Relaxed crystal structures

CoPt2Te4 (P-3m1), relaxed in r2SCAN+rVV10:
{"group": "P-3m1", "cell": {"a": 3.833, "c": 13.224}, "sites": [["Co", "1a", 0, 0, 0], ["Pt", "2d", "1/3", "2/3", 0.442], ["Te", "2c", 0, 0, 0.3402], ["Te", "2d", "1/3", "2/3", 0.0967]]}

CoPt2Te4 (C2/m), relaxed in r2SCAN+rVV10:
{"group": "I2/m", "cell": {"a": 6.994, "b": 4.093, "c": 10.907, "beta": 90.83}, "sites": [["Co", "2a", 0, 0, 0], ["Pt", "4i", 0.9882, 0, 0.256], ["Te", "4i", 0.3336, 0, 0.3773], ["Te", "4i", 0.3353, 0, 0.8813]]}

CoPt2Te4 (C2/m), relaxed in r2SCAN+rVV10:
{"group": "C2/m", "cell": {"a": 7.202, "b": 3.989, "c": 22.541, "beta": 97.43}, "sites": [["Co", "4i", 0.2428, 0, 0.47], ["Pt", "4i", 0.0399, 0, 0.1168], ["Pt", "4i", 0.1147, 0, 0.3479], ["Te", "4i", 0.2419, 0, 0.7093], ["Te", "4i", 0.3158, 0, 0.9429], ["Te", "4i", 0.3978, 0, 0.1777], ["Te", "4i", 0.4559, 0, 0.5766]]}

CoPt2Te4 (C2/m), no spin, relaxed in r2SCAN+rVV10:
{"group": "C2/m", "cell": {"a": 7.018, "b": 3.968, "c": 22.998, "beta": 99.56}, "sites": [["Co", "4i", 0.3228, 0, 0.4654], ["Pt", "4i", 0.0603, 0, 0.1174], ["Pt", "4i", 0.1778, 0, 0.349], ["Te", "4i", 0.1834, 0, 0.7085], ["Te", "4i", 0.3038, 0, 0.9427], ["Te", "4i", 0.4258, 0, 0.1788], ["Te", "4i", 0.3762, 0, 0.5731]]}

CoPt2Te4 (P-3m1), relaxed in r2SCAN+rVV10:
{"group": "P-3m1", "cell": {"a": 4.026, "c": 125.579}, "sites": [["Co", "1a", 0, 0, 0], ["Co", "2d", "1/3", "2/3", 0.0063], ["Co", "2d", "2/3", "1/3", 0.0126], ["Co", "2c", 0, 0, 0.0194], ["Co", "2d", "1/3", "2/3", 0.0249], ["Co", "2d", "2/3", "1/3", 0.0315], ["Pt", "2d", "2/3", "1/3", 0.054], ["Pt", "2d", "2/3", "1/3", 0.0956], ["Pt", "2d", "2/3", "1/3", 0.1379], ["Pt", "2d", "2/3", "1/3", 0.1803], ["Pt", "2d", "2/3", "1/3", 0.2226], ["Pt", "2d", "2/3", "1/3", 0.2649], ["Pt", "2d", "2/3", "1/3", 0.3073], ["Pt", "2d", "2/3", "1/3", 0.3496], ["Pt", "2d", "2/3", "1/3", 0.392], ["Pt", "2d", "2/3", "1/3", 0.4344], ["Pt", "2d", "2/3", "1/3", 0.4766], ["Te", "2c", 0, 0, 0.0411], ["Te", "2c", 0, 0, 0.0846], ["Te", "2c", 0, 0, 0.127], ["Te", "2c", 0, 0, 0.1694], ["Te", "2c", 0, 0, 0.2117], ["Te", "2c", 0, 0, 0.254], ["Te", "2c", 0, 0, 0.2964], ["Te", "2c", 0, 0, 0.3387], ["Te", "2c", 0, 0, 0.381], ["Te", "2c", 0, 0, 0.4235], ["Te", "2c", 0, 0, 0.4658], ["Te", "2d", "1/3", "2/3", 0.0645], ["Te", "2d", "1/3", "2/3", 0.1064], ["Te", "2d", "1/3", "2/3", 0.1488], ["Te", "2d", "1/3", "2/3", 0.1912], ["Te", "2d", "1/3", "2/3", 0.2335], ["Te", "2d", "1/3", "2/3", 0.2759], ["Te", "2d", "1/3", "2/3", 0.3182], ["Te", "2d", "1/3", "2/3", 0.3605], ["Te", "2d", "1/3", "2/3", 0.4028], ["Te", "2d", "1/3", "2/3", 0.4453], ["Te", "2d", "1/3", "2/3", 0.4877]]}

CoPt2Te4 (P3m1), relaxed in r2SCAN+rVV10:
{"group": "P3m1", "cell": {"a": 4.028, "c": 126.356}, "sites": [["Co", "1b", "1/3", "2/3", 0.0087], ["Co", "1c", "2/3", "1/3", 0.0138], ["Co", "1a", 0, 0, 0.0205], ["Co", "1b", "1/3", "2/3", 0.0273], ["Co", "1c", "2/3", "1/3", 0.0328], ["Co", "1a", 0, 0, 0.0394], ["Co", "1b", "1/3", "2/3", 0.0463], ["Co", "1c", "2/3", "1/3", 0.0516], ["Co", "1a", 0, 0, 0.0582], ["Co", "1b", "1/3", "2/3", 0.0659], ["Co", "1c", "2/3", "1/3", 0.0695], ["Pt", "1a", 0, 0, 0.0785], ["Pt", "1c", "2/3", "1/3", 0.1233], ["Pt", "1c", "2/3", "1/3", 0.1653], ["Pt", "1c", "2/3", "1/3", 0.2074], ["Pt", "1c", "2/3", "1/3", 0.2494], ["Pt", "1c", "2/3", "1/3", 0.2914], ["Pt", "1c", "2/3", "1/3", 0.3335], ["Pt", "1c", "2/3", "1/3", 0.3755], ["Pt", "1c", "2/3", "1/3", 0.4175], ["Pt", "1c", "2/3", "1/3", 0.4595], ["Pt", "1c", "2/3", "1/3", 0.5016], ["Pt", "1c", "2/3", "1/3", 0.5436], ["Pt", "1c", "2/3", "1/3", 0.5856], ["Pt", "1c", "2/3", "1/3", 0.6276], ["Pt", "1c", "2/3", "1/3", 0.6697], ["Pt", "1c", "2/3", "1/3", 0.7117], ["Pt", "1c", "2/3", "1/3", 0.7537], ["Pt", "1c", "2/3", "1/3", 0.7958], ["Pt", "1c", "2/3", "1/3", 0.8378], ["Pt", "1c", "2/3", "1/3", 0.8798], ["Pt", "1c", "2/3", "1/3", 0.9219], ["Pt", "1c", "2/3", "1/3", 0.9639], ["Te", "1a", 0, 0, -0.0008], ["Te", "1b", "1/3", "2/3", 0.0888], ["Te", "1a", 0, 0, 0.1123], ["Te", "1a", 0, 0, 0.1545], ["Te", "1a", 0, 0, 0.1966], ["Te", "1a", 0, 0, 0.2386], ["Te", "1a", 0, 0, 0.2806], ["Te", "1a", 0, 0, 0.3226], ["Te", "1a", 0, 0, 0.3647], ["Te", "1a", 0, 0, 0.4067], ["Te", "1a", 0, 0, 0.4487], ["Te", "1a", 0, 0, 0.4907], ["Te", "1a", 0, 0, 0.5328], ["Te", "1a", 0, 0, 0.5748], ["Te", "1a", 0, 0, 0.6168], ["Te", "1a", 0, 0, 0.6588], ["Te", "1a", 0, 0, 0.7009], ["Te", "1a", 0, 0, 0.7429], ["Te", "1a", 0, 0, 0.7849], ["Te", "1a", 0, 0, 0.8269], ["Te", "1a", 0, 0, 0.8689], ["Te", "1a", 0, 0, 0.9111], ["Te", "1a", 0, 0, 0.9532], ["Te", "1b", "1/3", "2/3", 0.134], ["Te", "1b", "1/3", "2/3", 0.1761], ["Te", "1b", "1/3", "2/3", 0.2182], ["Te", "1b", "1/3", "2/3", 0.2603], ["Te", "1b", "1/3", "2/3", 0.3023], ["Te", "1b", "1/3", "2/3", 0.3443], ["Te", "1b", "1/3", "2/3", 0.3863], ["Te", "1b", "1/3", "2/3", 0.4283], ["Te", "1b", "1/3", "2/3", 0.4704], ["Te", "1b", "1/3", "2/3", 0.5124], ["Te", "1b", "1/3", "2/3", 0.5544], ["Te", "1b", "1/3", "2/3", 0.5964], ["Te", "1b", "1/3", "2/3", 0.6385], ["Te", "1b", "1/3", "2/3", 0.6805], ["Te", "1b", "1/3", "2/3", 0.7225], ["Te", "1b", "1/3", "2/3", 0.7646], ["Te", "1b", "1/3", "2/3", 0.8066], ["Te", "1b", "1/3", "2/3", 0.8486], ["Te", "1b", "1/3", "2/3", 0.8906], ["Te", "1b", "1/3", "2/3", 0.9327], ["Te", "1b", "1/3", "2/3", 0.9749]]}

CoPt2Te4 (Fd-3m), relaxed in r2SCAN+rVV10:
{"group": "Fd-3m", "origin": 2, "cell": {"a": 10.953}, "sites": [["Co", "8a", 0.125, 0.125, 0.125], ["Pt", "16d", 0.5, 0.5, 0.5], ["Te", "32e", 0.2542, 0.2542, 0.2542]]}

CoPt2Te4 (P3m1), no spin, relaxed in r2SCAN+rVV10:
{"group": "P3m1", "cell": {"a": 4.009, "c": 126.666}, "sites": [["Co", "1b", "1/3", "2/3", 0.0096], ["Co", "1c", "2/3", "1/3", 0.0087], ["Co", "1a", 0, 0, 0.0186], ["Co", "1b", "1/3", "2/3", 0.0277], ["Co", "1c", "2/3", "1/3", 0.0275], ["Co", "1a", 0, 0, 0.0367], ["Co", "1b", "1/3", "2/3", 0.0458], ["Co", "1c", "2/3", "1/3", 0.0458], ["Co", "1a", 0, 0, 0.0546], ["Co", "1b", "1/3", "2/3", 0.0638], ["Co", "1c", "2/3", "1/3", 0.0639], ["Pt", "1a", 0, 0, 0.0744], ["Pt", "1c", "2/3", "1/3", 0.1201], ["Pt", "1c", "2/3", "1/3", 0.1623], ["Pt", "1c", "2/3", "1/3", 0.2046], ["Pt", "1c", "2/3", "1/3", 0.2468], ["Pt", "1c", "2/3", "1/3", 0.289], ["Pt", "1c", "2/3", "1/3", 0.3312], ["Pt", "1c", "2/3", "1/3", 0.3734], ["Pt", "1c", "2/3", "1/3", 0.4156], ["Pt", "1c", "2/3", "1/3", 0.4578], ["Pt", "1c", "2/3", "1/3", 0.5001], ["Pt", "1c", "2/3", "1/3", 0.5423], ["Pt", "1c", "2/3", "1/3", 0.5845], ["Pt", "1c", "2/3", "1/3", 0.6267], ["Pt", "1c", "2/3", "1/3", 0.6689], ["Pt", "1c", "2/3", "1/3", 0.7111], ["Pt", "1c", "2/3", "1/3", 0.7533], ["Pt", "1c", "2/3", "1/3", 0.7956], ["Pt", "1c", "2/3", "1/3", 0.8378], ["Pt", "1c", "2/3", "1/3", 0.88], ["Pt", "1c", "2/3", "1/3", 0.9222], ["Pt", "1c", "2/3", "1/3", 0.9644], ["Te", "1a", 0, 0, -0.0011], ["Te", "1b", "1/3", "2/3", 0.0846], ["Te", "1a", 0, 0, 0.1091], ["Te", "1a", 0, 0, 0.1514], ["Te", "1a", 0, 0, 0.1937], ["Te", "1a", 0, 0, 0.2359], ["Te", "1a", 0, 0, 0.2781], ["Te", "1a", 0, 0, 0.3203], ["Te", "1a", 0, 0, 0.3625], ["Te", "1a", 0, 0, 0.4047], ["Te", "1a", 0, 0, 0.447], ["Te", "1a", 0, 0, 0.4892], ["Te", "1a", 0, 0, 0.5314], ["Te", "1a", 0, 0, 0.5736], ["Te", "1a", 0, 0, 0.6158], ["Te", "1a", 0, 0, 0.658], ["Te", "1a", 0, 0, 0.7003], ["Te", "1a", 0, 0, 0.7425], ["Te", "1a", 0, 0, 0.7847], ["Te", "1a", 0, 0, 0.8269], ["Te", "1a", 0, 0, 0.8691], ["Te", "1a", 0, 0, 0.9114], ["Te", "1a", 0, 0, 0.9536], ["Te", "1b", "1/3", "2/3", 0.1309], ["Te", "1b", "1/3", "2/3", 0.1732], ["Te", "1b", "1/3", "2/3", 0.2155], ["Te", "1b", "1/3", "2/3", 0.2576], ["Te", "1b", "1/3", "2/3", 0.2999], ["Te", "1b", "1/3", "2/3", 0.3421], ["Te", "1b", "1/3", "2/3", 0.3843], ["Te", "1b", "1/3", "2/3", 0.4265], ["Te", "1b", "1/3", "2/3", 0.4687], ["Te", "1b", "1/3", "2/3", 0.5109], ["Te", "1b", "1/3", "2/3", 0.5531], ["Te", "1b", "1/3", "2/3", 0.5954], ["Te", "1b", "1/3", "2/3", 0.6376], ["Te", "1b", "1/3", "2/3", 0.6798], ["Te", "1b", "1/3", "2/3", 0.722], ["Te", "1b", "1/3", "2/3", 0.7642], ["Te", "1b", "1/3", "2/3", 0.8064], ["Te", "1b", "1/3", "2/3", 0.8487], ["Te", "1b", "1/3", "2/3", 0.8908], ["Te", "1b", "1/3", "2/3", 0.9331], ["Te", "1b", "1/3", "2/3", 0.9754]]}

CoPt2Te4 (Fd-3m), relaxed in vdW-DF-cx:
{"group": "Fd-3m", "origin": 2, "cell": {"a": 10.914}, "sites": [["Co", "8a", 0.125, 0.125, 0.125], ["Pt", "16d", 0.5, 0.5, 0.5], ["Te", "32e", 0.253, 0.253, 0.253]]}

CoPt2Te4 (P-3m1), relaxed in r2SCAN+rVV10:
{"group": "P-3m1", "cell": {"a": 4.004, "c": 35.055}, "sites": [["Co", "1a", 0, 0, 0], ["Co", "2d", "1/3", "2/3", 0.02], ["Pt", "2d", "1/3", "2/3", 0.1776], ["Pt", "2d", "1/3", "2/3", 0.3298], ["Pt", "2d", "1/3", "2/3", 0.4792], ["Te", "2c", 0, 0, 0.1379], ["Te", "2c", 0, 0, 0.291], ["Te", "2c", 0, 0, 0.4445], ["Te", "2d", "1/3", "2/3", 0.6304], ["Te", "2d", "1/3", "2/3", 0.7836], ["Te", "2d", "1/3", "2/3", 0.9458]]}
